Relaxed surfaces of Au2Se3O10 (Cmc21)

Miller indices refer to the conventional cell with roughly a = 16.9 Å, b = 6.3 Å, c = 8.3 Å. A slab's termination, or an adsorbate's site, needn't be the most stable one. Unless it was free, the lattice is the bulk crystal's, which may come from another functional.

A (001) slab (8 Au, 40 O and 12 Se atoms), relaxed in r2SCAN+rVV10 with the first 27 atoms held:
60
Lattice="6.2934 0 0 -3.1467 8.3689 0 0 0 30.6756" pbc="T T F"
Se 3.407 2.686 11.719
Se 0.26 5.683 11.719
O 4.815 0 12.525
Au 0.204 2.674 12.723
Au 3.351 5.695 12.723
O 2.178 2.565 12.904
O -0.969 5.804 12.904
O 4.546 2.842 13.013
O 1.399 5.527 13.013
Se 5.443 0 14.012
O 0.228 1.327 14.198
O 3.375 7.042 14.198
O 4.47 0 15.296
O -0.181 4.02 15.379
O 2.966 4.349 15.379
Se 2.887 2.686 15.854
Se -0.26 5.683 15.854
O 1.478 0 16.66
Au -0.204 2.674 16.858
Au 2.943 5.695 16.858
O 4.115 2.565 17.039
O 0.969 5.804 17.039
O 1.747 2.842 17.147
O -1.399 5.527 17.147
Se 0.85 0 18.147
O -0.228 1.327 18.333
O 2.919 7.042 18.333
O -0.229 4.018 7.076
O 2.918 4.351 7.076
Se 2.731 2.708 7.545
Se -0.416 5.661 7.545
O 1.315 0 8.308
O 4.03 2.333 8.573
Au -0.285 2.674 8.58
Au 2.862 5.695 8.58
O 0.884 6.036 8.573
O 1.674 2.907 8.887
O -1.473 5.462 8.887
Se 0.776 0 9.843
O -0.3 1.317 10.06
O 2.847 7.051 10.06
O 1.841 0 11.045
O 0.178 4.022 11.234
O 3.325 4.347 11.234
O 1.836 0 19.415
O 0.21 4.017 19.572
O 3.357 4.352 19.572
Se 3.422 2.681 20.055
Se 0.276 5.688 20.055
O 4.861 0 20.715
Au 0.224 2.663 21.047
Au 3.371 5.706 21.047
O 2.197 2.581 21.235
O -0.95 5.788 21.235
O 4.573 2.841 21.328
O 1.427 5.528 21.328
Se 5.392 0 22.25
O 0.213 1.298 22.476
O 3.36 7.071 22.476
O 4.35 0 23.459

A (100) slab (8 Au, 40 O and 12 Se atoms), relaxed in r2SCAN+rVV10 with the first 34 atoms held:
60
Lattice="6.2934 0 0 0 8.2694 0 0 0 33.611" pbc="T T F"
O 6.113 2.648 12.457
O 0.181 6.783 12.457
O 2.966 2.648 12.786
O 3.327 6.783 12.786
O 1.399 0.281 13.963
O 4.894 4.416 13.963
Se 6.034 3.122 14.119
Au 2.943 4.127 14.132
Se 0.26 7.257 14.119
Au 3.351 8.261 14.132
O 5.325 0.173 14.24
O 0.969 4.307 14.24
O 3.375 1.466 15.479
O 2.919 5.601 15.479
Se 2.296 1.281 16.805
O 1.323 2.565 16.805
O 4.625 3.928 16.805
Se 3.997 5.415 16.805
O 4.97 6.699 16.805
O 1.668 8.063 16.805
O 3.375 1.466 18.132
O 2.919 5.601 18.132
O 5.325 0.173 19.371
O 0.969 4.307 19.371
Se 6.034 3.122 19.492
Au 2.943 4.127 19.479
Se 0.26 7.257 19.492
Au 3.351 8.261 19.479
O 1.399 0.281 19.648
O 4.894 4.416 19.648
O 2.966 2.648 20.825
O 3.327 6.783 20.825
O 6.113 2.648 21.154
O 0.181 6.783 21.154
O 0.056 5.92 6.875
Se 0.584 6.179 8.349
O 0.191 7.845 8.742
O 2.11 5.867 8.762
O 5.799 5.343 9.463
Au 0.19 7.809 10.749
O 4.074 4.098 10.798
O 4.527 8.15 10.77
O 2.134 8.159 10.807
Au 6.052 4.05 10.992
Se 2.809 3.005 11.121
Se 3.33 6.953 11.059
O 1.702 4.33 11.184
O 4.591 0.196 22.427
Se 3.484 7.14 22.49
Se 2.963 2.818 22.552
Au 0.241 8.185 22.619
O 1.767 4.015 22.841
O 4.16 4.024 22.804
O 2.219 8.232 22.813
Au 6.104 3.674 22.862
O 0.495 1.208 24.148
O 4.183 1.733 24.849
O 6.102 3.71 24.869
Se 5.709 2.044 25.262
O 6.238 1.786 26.736

A (101) slab (12 Au, 60 O and 18 Se atoms), relaxed in r2SCAN+rVV10 with the first 30 atoms held:
90
Lattice="6.2934 0 0 0 18.6691 0 0 0 24.5448" pbc="T T F"
O 1.478 5.403 10.817
O 1.668 14.737 10.817
Se 2.887 2.637 11.284
Se 0.26 11.972 11.284
O 6.113 1.232 11.45
O 3.327 10.566 11.45
O 2.966 0.937 11.596
O 0.181 10.271 11.596
O 6.065 7.333 11.729
O 3.375 16.668 11.729
Au 6.089 3.094 12.179
Se 0.85 6.062 12.15
Au 3.351 12.428 12.179
Se 2.296 15.396 12.15
O 4.115 3.271 12.293
O 5.325 12.606 12.293
O 1.747 3.071 12.513
O 1.399 12.405 12.513
Se 3.407 9.286 12.611
Se 6.034 18.62 12.611
O 6.065 4.955 12.905
O 3.375 14.289 12.905
O 1.823 6.63 13.302
O 1.323 15.965 13.302
Au 2.943 0.385 13.518
Au 0.204 9.719 13.518
O 0.969 0.368 13.728
O 4.894 0.664 13.702
O 2.178 9.702 13.728
O 4.546 9.998 13.702
O 4.767 3.428 7.232
O 4.673 12.763 7.232
Se 3.514 0.883 7.668
Se 5.926 10.218 7.668
O 2.941 8.816 7.757
O 0.206 18.151 7.757
O 6.106 8.518 7.902
O 3.334 17.853 7.902
O 6.12 5.623 8.142
O 3.32 14.957 8.142
Au 0.245 1.338 8.549
O 2.227 1.606 8.531
Se 5.33 4.254 8.517
Au 2.901 10.673 8.549
O 0.919 10.941 8.531
Se 4.11 13.589 8.517
Se 2.853 7.5 8.852
Se 0.294 16.834 8.852
O 4.602 1.203 8.968
O 4.838 10.538 8.968
O 0.25 3.185 9.259
O 2.897 12.519 9.259
O 4.244 4.513 9.707
O 5.196 13.848 9.707
Au 6.066 7.874 9.789
Au 3.374 17.208 9.789
O 4.086 7.81 10.003
O 1.721 8.168 9.984
O 5.354 17.144 10.003
O 1.425 17.503 9.984
O 3.407 3.86 15.256
O 0.529 4.244 15.321
O 6.033 13.194 15.256
O 2.617 13.578 15.321
O 0.456 8.942 15.393
O 2.691 18.276 15.393
Se 3.548 5.552 15.538
Se 5.892 14.887 15.538
Se 0.385 2.581 15.668
Se 2.761 11.916 15.668
O 4.179 8.38 16.207
O 5.261 17.715 16.207
Au 0.362 5.788 16.525
Au 2.785 15.123 16.525
Au 3.526 2.404 16.606
Au 5.914 11.738 16.606
O 2.335 5.954 16.684
Se 5.677 8.706 16.669
O 0.811 15.289 16.684
Se 3.763 18.04 16.669
O 4.713 5.524 16.808
O 4.727 14.859 16.808
O 1.571 2.285 16.871
O 5.479 2.523 16.884
O 1.576 11.619 16.871
O 3.961 11.857 16.884
O 0.166 7.516 17.576
O 2.981 16.85 17.576
O 3.625 0.696 17.709
O 5.815 10.031 17.709

A (201) slab (8 Au, 40 O and 12 Se atoms), relaxed in r2SCAN+rVV10 with the first 19 atoms held:
60
Lattice="6.2934 0 0 -3.1467 11.7653 0 0 0 26.7922" pbc="T T F"
O -1.478 11.479 11.677
O 3.375 1.834 11.935
Se -0.26 3.965 12.157
Se 2.296 0.759 12.735
Au 2.943 4.662 12.881
O 4.894 4.985 12.968
Se 3.407 9.002 12.992
O 0.969 4.712 13.085
O 1.323 1.662 13.649
O 0.181 7.72 13.592
Au 0.204 9.717 13.698
O 3.327 7.486 13.824
O 2.178 9.921 13.75
O 0.228 11.712 13.8
O -1.747 9.8 14.022
O 4.625 2.62 14.619
O 2.919 4.74 14.876
Se 0.26 6.871 15.098
Se 3.997 3.666 15.676
Se 3.542 2.851 7.074
Au 0.337 3.551 7.748
O 2.294 3.835 7.701
O 0.215 1.421 7.751
O 4.677 3.834 7.898
O 3.508 1.409 7.975
O 0.918 8.536 8.538
O -0.982 10.471 8.87
Se 0.345 0.784 9.334
Se 0.303 9.689 9.503
O 1.52 1.921 9.927
Au 3.465 1.587 9.966
Se 2.828 6.075 10.053
O 1.398 10.743 10.117
O 5.442 1.685 10.188
O -0.174 4.815 10.64
O 4.092 7.051 10.658
Au -0.224 6.834 10.761
O 2.972 4.573 10.877
O -0.262 8.814 10.925
O 1.73 6.907 11.086
Se 5.965 0.394 15.935
Au 3.353 7.487 15.855
O 1.413 7.834 15.937
O -0.976 7.63 15.985
O 5.008 4.622 16.473
O -0.336 10.753 16.453
O 2.993 10.589 16.593
Au 2.848 0.964 16.695
O 0.888 1.247 16.782
O 2.911 2.948 16.778
O 4.79 1 17.043
O 3.587 7.284 17.846
Se -0.219 9.608 17.757
Au 2.912 10.01 18.513
O 0.953 7.214 18.682
O 0.983 10.352 18.722
O -1.433 10.174 18.821
Se 2.483 7.177 19.195
O 2.845 8.683 20.009
O 2.986 6.001 20.14
